Relaxed surfaces of Zr3La2K2O10 (P21/c)

Miller indices refer to the conventional cell with roughly a = 15.9 Å, b = 5.8 Å, c = 5.9 Å, beta = 100.7°. A slab's termination, or an adsorbate's site, needn't be the most stable one. Unless it was free, the lattice is the bulk crystal's, which may come from another functional.

A (12-1) slab (20 K, 20 La, 100 O and 30 Zr atoms), relaxed in r2SCAN with the first 64 atoms held:
170
Lattice="12.8254 0 0 2.673 15.7481 0 0 0 28.3376" pbc="T T F"
Zr 6.49 15.1 11.858
La 10.396 1.635 11.966
Zr 3.839 3.79 12.22
O 3.778 5.686 12.181
O 2.3 10.824 12.242
K 10.237 6.009 12.325
O 10.186 8.69 12.438
O 8.344 11.32 12.373
O 3.905 1.299 12.548
K 3.838 8.348 12.516
O 15.221 15.467 12.665
Zr 10.308 10.555 12.765
O 7.295 1.268 12.916
O 12.345 3.003 12.873
O 8.278 14.581 12.855
La 3.751 12.71 13.02
O 12.353 10.751 13.11
Zr 10.332 14.992 13.132
La 1.416 1.527 13.244
O 5.639 3.486 13.154
O 10.696 12.969 13.348
O 5.647 11.233 13.392
O 12.387 15.404 13.41
Zr 7.684 3.681 13.5
O 5.444 14.518 13.6
K 1.328 5.888 13.748
O 14.087 12.938 13.716
O 7.806 5.546 13.827
O 9.647 2.917 13.891
K 7.755 8.228 13.94
O 2.867 3.412 14.023
Zr 14.153 10.446 14.045
O 14.214 8.551 14.084
La 7.595 12.601 14.299
Zr 14.175 14.884 14.406
La 5.256 1.419 14.514
O 11.463 5.47 14.729
Zr 11.523 3.574 14.768
O 9.985 10.608 14.79
K 5.096 5.793 14.873
O 3.204 11.104 14.922
O 5.045 8.474 14.986
O 11.59 1.083 15.096
K 11.523 8.132 15.065
O 10.081 15.251 15.213
Zr 5.167 10.339 15.313
O 7.205 2.787 15.421
O 3.138 14.365 15.403
O 2.155 1.052 15.465
La 11.436 12.494 15.569
O 13.324 3.27 15.702
O 7.212 10.535 15.659
Zr 5.192 14.776 15.681
La 9.101 1.311 15.792
O 13.332 11.017 15.94
O 5.556 12.753 15.896
Zr 2.544 3.465 16.048
O 7.246 15.188 15.958
O 13.129 14.302 16.148
K 9.013 5.672 16.297
O 8.946 12.722 16.265
O 4.507 2.701 16.44
O 2.666 5.33 16.375
K 2.615 8.012 16.488
O 3.697 0.611 7.613
O 12.971 15.472 7.665
O 3.67 3.732 7.832
Zr 7.856 15.324 8.185
O 7.483 13.434 8.343
La 14.301 13.475 8.272
O 7.116 0.121 8.399
La 11.54 1.572 8.434
O 3.2 11.803 8.391
O 11.539 13.077 8.434
O 11.238 9.376 8.57
O 2.823 15.361 8.589
O 7.239 3.453 8.715
Zr 5.322 4.269 8.662
O 0.568 3.138 8.824
K 11.477 6.688 8.776
K 5.147 8.603 8.994
La 2.661 2.097 9.068
O 5.224 6.097 9.079
Zr 11.654 11.142 9.102
La 5.34 12.569 9.145
Zr 11.581 15.16 9.082
Zr 8.912 4.1 9.692
O 9.023 5.981 9.731
K 2.57 6.2 9.711
O 7.304 11.07 9.749
O 9.238 1.354 9.838
O 13.494 11.483 9.794
O 10.867 3.615 9.887
K 8.895 8.686 9.918
O 2.541 8.869 9.93
Zr 2.651 10.748 10.188
O 13.461 14.577 10.231
O 7.692 15.615 10.166
O 4.813 3.195 10.322
La 8.701 12.913 10.503
O 12.267 1.436 10.59
La 6.737 1.606 10.625
O 4.681 10.837 10.596
Zr 12.88 3.74 10.734
O 3.08 13.2 10.728
Zr 2.836 15.211 10.655
O 10.677 11.441 10.795
O 2.08 0.023 10.89
O 12.888 5.661 10.859
O 10.621 14.691 11
O 6.334 13.156 11.195
O 1.993 3.205 11.27
K 6.463 6.148 11.414
O 8.231 3.566 11.47
K 13.02 8.43 11.485
O 6.58 8.686 11.545
Zr 6.498 10.581 11.56
La 12.724 12.924 11.862
O 10.635 3.174 16.552
Zr 9.02 10.335 16.629
O 9.056 8.429 16.682
La 12.828 1.179 17.046
La 2.341 12.493 16.976
Zr 9.096 14.644 16.987
Zr 6.387 3.274 17.38
K 12.699 5.493 17.396
O 4.936 10.228 17.354
O 10.898 10.913 17.362
O 6.646 0.884 17.498
O 6.275 5.204 17.452
K 6.345 7.842 17.564
O 10.901 13.956 17.614
O 12.799 8.229 17.703
O 4.932 15.045 17.751
O 9.927 0.852 17.99
O 2.162 2.547 17.963
O 8.29 3.056 17.99
Zr 12.845 10.148 17.99
La 4.19 0.933 18.341
O 2.065 10.339 18.266
La 6.298 12.629 18.32
Zr 12.9 14.594 18.323
O 13.057 12.504 18.371
O 14.968 14.828 18.468
O 7.901 14.431 18.598
Zr 10.262 3.323 18.662
O 10.286 5.233 18.774
O 8.343 10.89 18.78
O 3.857 12.494 18.754
O 12.295 2.735 18.868
K 3.981 5.296 18.932
K 10.397 7.868 18.955
Zr 3.923 10.097 19.009
O 5.548 2.622 19.169
O 3.788 8.208 19.243
La 10.902 12.323 19.376
Zr 4.047 14.621 19.511
La 8.007 1.13 19.576
Zr 1.251 2.8 19.714
O 11.896 10.33 19.773
K 7.852 5.274 19.909
K 1.429 7.291 20.012
O 7.741 8.123 19.984
O 11.753 14.631 19.971
O 5.751 10.515 20.116
O 1.678 0.819 20.151
O 1.759 4.547 20.239
O 5.629 13.819 20.198
O 9.37 2.645 20.35
Zr 7.55 9.923 20.282

A (12-1) slab (20 K, 20 La, 100 O and 30 Zr atoms), relaxed in r2SCAN with the first 60 atoms held:
170
Lattice="12.8254 0 0 2.673 15.7481 0 0 0 28.2739" pbc="T T F"
O 10.787 11.449 11.902
O 3.011 13.185 11.858
O 4.702 15.62 11.92
Zr 12.825 3.897 12.01
O 10.584 14.733 12.11
O 6.402 13.154 12.226
O 12.947 5.762 12.337
K 6.469 6.104 12.258
O 1.962 3.133 12.401
K 12.895 8.444 12.45
O 8.007 3.628 12.533
O 6.529 8.767 12.594
Zr 6.468 10.662 12.555
La 12.736 12.817 12.809
Zr 6.49 15.1 12.916
La 10.396 1.635 13.024
O 3.778 5.686 13.239
Zr 3.839 3.79 13.278
O 2.3 10.824 13.3
K 10.237 6.009 13.383
O 8.344 11.32 13.432
O 10.186 8.69 13.496
O 3.905 1.299 13.606
K 3.838 8.348 13.575
O 15.221 15.467 13.723
Zr 10.308 10.555 13.823
O 12.345 3.003 13.931
O 8.278 14.581 13.913
O 7.295 1.268 13.975
La 3.751 12.71 14.079
O 5.639 3.486 14.212
O 12.353 10.751 14.169
Zr 10.332 14.992 14.191
La 1.416 1.527 14.302
O 10.696 12.969 14.406
O 5.647 11.233 14.45
O 12.387 15.404 14.468
Zr 7.684 3.681 14.558
O 5.444 14.518 14.658
K 1.328 5.888 14.807
O 14.087 12.938 14.775
O 9.647 2.917 14.95
O 7.806 5.546 14.885
K 7.755 8.228 14.998
O 2.867 3.412 15.081
O 14.214 8.551 15.142
Zr 14.153 10.446 15.103
La 7.595 12.601 15.357
Zr 14.175 14.884 15.465
La 5.256 1.419 15.572
Zr 11.523 3.574 15.826
O 11.463 5.47 15.787
O 9.985 10.608 15.848
K 5.096 5.793 15.932
O 5.045 8.474 16.045
O 3.204 11.104 15.98
K 11.523 8.132 16.123
O 11.59 1.083 16.155
O 10.081 15.251 16.272
Zr 5.167 10.339 16.371
O 0.524 1.989 7.628
Zr 1.238 0.181 7.78
O 13.743 5.797 7.916
O 5.51 1.897 8.25
Zr 1.262 3.997 8.21
O 6.043 11.597 8.243
La 7.944 1.859 8.269
O 12.791 11.209 8.283
K 7.639 6.452 8.373
K 13.874 8.777 8.455
O 2.975 0.204 8.555
O 9.736 0.338 8.599
O 7.629 8.932 8.622
Zr 7.778 10.809 8.747
O 9.67 3.35 8.818
O 3.059 3.528 8.852
La 13.973 12.882 9.016
O 5.274 5.626 9.19
O 2.874 15.214 9.178
Zr 7.753 15.655 9.17
O 9.659 11.388 9.298
Zr 5.095 3.759 9.353
O 7.661 13.752 9.373
La 11.327 1.831 9.501
O 3.057 11.768 9.452
O 7.068 0.113 9.589
K 11.576 6.372 9.708
K 5.134 8.766 9.717
O 7.101 3.372 9.872
O 13.226 3.728 9.928
Zr 11.563 10.908 9.889
O 11.755 13.294 9.918
O 11.658 8.991 10.036
La 5.255 12.672 10.061
Zr 11.618 15.184 10.357
O 8.956 5.913 10.622
La 2.545 1.8 10.707
Zr 8.955 4.014 10.719
O 7.311 11.077 10.683
K 2.634 6.244 10.828
O 2.533 8.875 10.791
O 13.485 11.478 10.94
O 4.616 0.35 11.025
O 9.059 1.557 10.996
K 9.05 8.584 11.061
O 4.569 3.241 11.256
Zr 2.617 10.752 11.253
O 13.499 15.07 11.285
O 12.673 1.499 11.396
La 8.952 12.811 11.397
O 10.849 3.627 11.479
O 4.68 10.896 11.566
Zr 2.679 15.152 11.768
La 6.602 1.742 11.888
O 3.191 14.335 16.279
O 2.324 1.04 16.373
O 7.182 2.802 16.4
La 11.355 12.548 16.616
O 13.315 3.198 16.696
O 7.187 10.49 16.74
O 7.329 14.892 16.668
Zr 5.262 14.804 16.798
O 5.435 12.7 16.924
La 9.003 1.359 17.057
O 13.427 11.052 17.075
O 13.154 14.134 17.144
Zr 2.518 3.4 17.165
O 8.973 12.675 17.286
O 4.492 2.773 17.384
K 8.943 5.619 17.427
O 10.547 3.232 17.604
O 2.558 5.284 17.603
K 2.488 7.959 17.742
Zr 9.001 10.26 17.698
O 9.084 8.342 17.785
La 2.816 12.539 17.866
Zr 8.953 14.74 17.988
O 6.311 5.203 18.296
O 6.092 0.928 18.365
La 12.79 1.21 18.405
O 4.639 10.583 18.359
Zr 6.346 3.269 18.487
O 10.908 10.917 18.509
K 6.448 7.851 18.677
O 10.856 14.163 18.704
O 5.3 14.897 18.786
O 2.067 2.385 18.915
O 10.218 0.671 19.032
O 8.264 2.783 19.027
K 12.989 5.044 19.018
Zr 12.971 10.568 19.007
Zr 12.992 14.437 19.144
O 12.8 8.698 19.186
La 6.41 12.407 19.236
O 14.955 14.401 19.161
La 3.943 1.223 19.453
O 8.329 10.975 19.525
Zr 10.198 3.263 19.578
O 2.128 10.848 19.567
O 8.224 13.937 19.746
O 10.34 5.133 19.834
K 4.14 5.498 19.946
O 12.034 2.614 19.97
K 10.496 7.701 19.955
O 12.532 12.504 19.993
O 5.158 3.004 20.086
O 4.212 8.217 20.127
La 10.052 12.457 20.093
Zr 3.937 10.098 20.163
O 5.206 11.407 20.884
